Relaxed surfaces of AlMnCo4Fe6 (Pmm2)

Miller indices refer to the conventional cell with roughly a = 4.0 Å, b = 4.0 Å, c = 17.7 Å. A slab's termination, or an adsorbate's site, needn't be the most stable one. Unless it was free, the lattice is the bulk crystal's, which may come from another functional.

A (001) slab with OH added as an adsorbate (Al8Co32Fe48HMn8O, net moment 0.7 μB), relaxed in r2SCAN with the first 84 atoms held:
98
Lattice="4.0148 4.0204 0 -4.0148 4.0204 0 0 0 47.7764" pbc="T T F"
Mn -2.007 4.02 5.919
Mn 2.007 4.02 5.919
Al 0 2.01 6.034
Al 0 6.031 6.034
Fe 0 0 7.516
Fe -2.007 2.01 7.517
Fe 2.007 2.01 7.517
Fe 0 4.02 7.516
Co 0 2.01 8.906
Co -2.007 4.02 8.898
Co 2.007 4.02 8.898
Co 0 6.031 8.906
Fe 0 0 10.305
Fe -2.007 2.01 10.306
Fe 2.007 2.01 10.306
Fe 0 4.02 10.305
Fe 0 2.01 11.79
Fe -2.007 4.02 11.801
Fe 2.007 4.02 11.801
Fe 0 6.031 11.79
Co 0 0 13.2
Co -2.007 2.01 13.199
Co 2.007 2.01 13.199
Co 0 4.02 13.2
Fe 0 2.01 14.615
Fe -2.007 4.02 14.617
Fe 2.007 4.02 14.617
Fe 0 6.031 14.615
Co 0 0 16.031
Co -2.007 2.01 16.027
Co 2.007 2.01 16.027
Co 0 4.02 16.031
Fe 0 2.01 17.436
Fe -2.007 4.02 17.432
Fe 2.007 4.02 17.432
Fe 0 6.031 17.436
Fe 0 0 18.94
Fe -2.007 2.01 18.934
Fe 2.007 2.01 18.934
Fe 0 4.02 18.94
Co 0 2.01 20.305
Co -2.007 4.02 20.304
Co 2.007 4.02 20.304
Co 0 6.031 20.305
Al 0 0 21.721
Al 0 4.02 21.721
Mn -2.007 2.01 21.824
Mn 2.007 2.01 21.824
Mn -2.007 4.02 23.453
Mn 2.007 4.02 23.453
Al 0 2.01 23.572
Al 0 6.031 23.572
Fe 0 0 25.073
Fe -2.007 2.01 25.073
Fe 2.007 2.01 25.073
Fe 0 4.02 25.073
Co 0 2.01 26.461
Co -2.007 4.02 26.467
Co 2.007 4.02 26.467
Co 0 6.031 26.461
Fe 0 0 27.868
Fe -2.007 2.01 27.869
Fe 2.007 2.01 27.869
Fe 0 4.02 27.868
Fe 0 2.01 29.352
Fe -2.007 4.02 29.363
Fe 2.007 4.02 29.363
Fe 0 6.031 29.352
Co 0 0 30.763
Co -2.007 2.01 30.762
Co 2.007 2.01 30.762
Co 0 4.02 30.763
Fe 0 2.01 32.178
Fe -2.007 4.02 32.18
Fe 2.007 4.02 32.18
Fe 0 6.031 32.178
Co 0 0 33.593
Co -2.007 2.01 33.589
Co 2.007 2.01 33.589
Co 0 4.02 33.593
Fe 0 2.01 34.998
Fe -2.007 4.02 34.995
Fe 2.007 4.02 34.995
Fe 0 6.031 34.998
Fe -1.995 2.023 36.499
Fe -4.011 4.023 36.499
Fe -0.014 4.007 36.496
Fe -2.012 6.025 36.508
Co 2.014 4.02 37.822
Co 0 6.035 37.826
Co 0.018 1.988 37.901
Co -2.033 4.038 37.905
Al 0.006 4.026 39.218
Mn 1.993 6.014 39.305
Al 3.982 4.003 39.37
Mn 2.065 2.076 39.469
O 3.192 3.319 40.88
H -0.262 6.853 41.494

A (001) slab with OH added as an adsorbate (Al8Co32Fe48HMn8O, net moment 0.2 μB), relaxed in r2SCAN with the first 84 atoms held:
98
Lattice="4.0148 4.0204 0 -4.0148 4.0204 0 0 0 47.7764" pbc="T T F"
Mn -2.007 2.01 5.904
Mn 2.007 2.01 5.904
Al 0 0 6.016
Al 0 4.02 6.016
Co 0 2.01 7.398
Co -2.007 4.02 7.399
Co 2.007 4.02 7.399
Co 0 6.031 7.398
Fe 0 0 8.781
Fe -2.007 2.01 8.774
Fe 2.007 2.01 8.774
Fe 0 4.02 8.781
Fe 0 2.01 10.278
Fe -2.007 4.02 10.282
Fe 2.007 4.02 10.282
Fe 0 6.031 10.278
Co 0 0 11.683
Co -2.007 2.01 11.687
Co 2.007 2.01 11.687
Co 0 4.02 11.683
Fe 0 2.01 13.099
Fe -2.007 4.02 13.097
Fe 2.007 4.02 13.097
Fe 0 6.031 13.099
Co 0 0 14.513
Co -2.007 2.01 14.515
Co 2.007 2.01 14.515
Co 0 4.02 14.513
Fe 0 2.01 15.924
Fe -2.007 4.02 15.913
Fe 2.007 4.02 15.913
Fe 0 6.031 15.924
Fe 0 0 17.409
Fe -2.007 2.01 17.407
Fe 2.007 2.01 17.407
Fe 0 4.02 17.409
Co 0 2.01 18.816
Co -2.007 4.02 18.81
Co 2.007 4.02 18.81
Co 0 6.031 18.816
Fe 0 0 20.204
Fe -2.007 2.01 20.203
Fe 2.007 2.01 20.203
Fe 0 4.02 20.204
Al 0 2.01 21.704
Al 0 6.031 21.704
Mn -2.007 4.02 21.824
Mn 2.007 4.02 21.824
Mn -2.007 2.01 23.453
Mn 2.007 2.01 23.453
Al 0 0 23.556
Al 0 4.02 23.556
Co 0 2.01 24.971
Co -2.007 4.02 24.972
Co 2.007 4.02 24.972
Co 0 6.031 24.971
Fe 0 0 26.336
Fe -2.007 2.01 26.343
Fe 2.007 2.01 26.343
Fe 0 4.02 26.336
Fe 0 2.01 27.841
Fe -2.007 4.02 27.844
Fe 2.007 4.02 27.844
Fe 0 6.031 27.841
Co 0 0 29.246
Co -2.007 2.01 29.25
Co 2.007 2.01 29.25
Co 0 4.02 29.246
Fe 0 2.01 30.661
Fe -2.007 4.02 30.659
Fe 2.007 4.02 30.659
Fe 0 6.031 30.661
Co 0 0 32.076
Co -2.007 2.01 32.077
Co 2.007 2.01 32.077
Co 0 4.02 32.076
Fe 0 2.01 33.487
Fe -2.007 4.02 33.476
Fe 2.007 4.02 33.476
Fe 0 6.031 33.487
Fe 0 0 34.971
Fe -2.007 2.01 34.97
Fe 2.007 2.01 34.97
Fe 0 4.02 34.971
Co 0.004 2.007 36.352
Co -2.012 4.026 36.372
Co 2.018 4.01 36.385
Co -0.011 6.041 36.374
Fe -1.984 2.026 37.728
Fe -0.013 4 37.728
Fe 0.04 0.039 37.8
Fe 1.965 1.974 37.804
Al 0.006 6.027 39.196
Mn 2.013 4.024 39.291
Al -0.036 2.039 39.384
Mn -1.954 3.96 39.512
O -0.82 2.741 40.892
H -0.271 3.219 41.524

A (001) slab with OH added as an adsorbate (Al8Co32Fe48HMn8O), relaxed in r2SCAN with the first 84 atoms held:
98
Lattice="4.0148 4.0204 0 -4.0148 4.0204 0 0 0 47.7764" pbc="T T F"
Mn -2.007 2.01 5.904
Mn 2.007 2.01 5.904
Al 0 0 6.016
Al 0 4.02 6.016
Co 0 2.01 7.398
Co -2.007 4.02 7.399
Co 2.007 4.02 7.399
Co 0 6.031 7.398
Fe 0 0 8.781
Fe -2.007 2.01 8.774
Fe 2.007 2.01 8.774
Fe 0 4.02 8.781
Fe 0 2.01 10.278
Fe -2.007 4.02 10.282
Fe 2.007 4.02 10.282
Fe 0 6.031 10.278
Co 0 0 11.683
Co -2.007 2.01 11.687
Co 2.007 2.01 11.687
Co 0 4.02 11.683
Fe 0 2.01 13.099
Fe -2.007 4.02 13.097
Fe 2.007 4.02 13.097
Fe 0 6.031 13.099
Co 0 0 14.513
Co -2.007 2.01 14.515
Co 2.007 2.01 14.515
Co 0 4.02 14.513
Fe 0 2.01 15.924
Fe -2.007 4.02 15.913
Fe 2.007 4.02 15.913
Fe 0 6.031 15.924
Fe 0 0 17.409
Fe -2.007 2.01 17.407
Fe 2.007 2.01 17.407
Fe 0 4.02 17.409
Co 0 2.01 18.816
Co -2.007 4.02 18.81
Co 2.007 4.02 18.81
Co 0 6.031 18.816
Fe 0 0 20.204
Fe -2.007 2.01 20.203
Fe 2.007 2.01 20.203
Fe 0 4.02 20.204
Al 0 2.01 21.704
Al 0 6.031 21.704
Mn -2.007 4.02 21.824
Mn 2.007 4.02 21.824
Mn -2.007 2.01 23.453
Mn 2.007 2.01 23.453
Al 0 0 23.556
Al 0 4.02 23.556
Co 0 2.01 24.971
Co -2.007 4.02 24.972
Co 2.007 4.02 24.972
Co 0 6.031 24.971
Fe 0 0 26.336
Fe -2.007 2.01 26.343
Fe 2.007 2.01 26.343
Fe 0 4.02 26.336
Fe 0 2.01 27.841
Fe -2.007 4.02 27.844
Fe 2.007 4.02 27.844
Fe 0 6.031 27.841
Co 0 0 29.246
Co -2.007 2.01 29.25
Co 2.007 2.01 29.25
Co 0 4.02 29.246
Fe 0 2.01 30.661
Fe -2.007 4.02 30.659
Fe 2.007 4.02 30.659
Fe 0 6.031 30.661
Co 0 0 32.076
Co -2.007 2.01 32.077
Co 2.007 2.01 32.077
Co 0 4.02 32.076
Fe 0 2.01 33.487
Fe -2.007 4.02 33.476
Fe 2.007 4.02 33.476
Fe 0 6.031 33.487
Fe 0 0 34.971
Fe -2.007 2.01 34.97
Fe 2.007 2.01 34.97
Fe 0 4.02 34.971
Co 0.004 2.01 36.352
Co -2.005 4.028 36.38
Co 2.009 4.013 36.38
Co -0.009 6.031 36.371
Fe -1.982 2.01 37.729
Fe 0.004 0.031 37.767
Fe 1.971 2.01 37.794
Fe 0.004 3.99 37.767
Al 0.004 6.031 39.197
Al -0.02 2.01 39.384
Mn -1.998 3.994 39.371
Mn 2.017 4.047 39.371
O -0.697 2.01 41.019
H -0.168 2.01 41.82
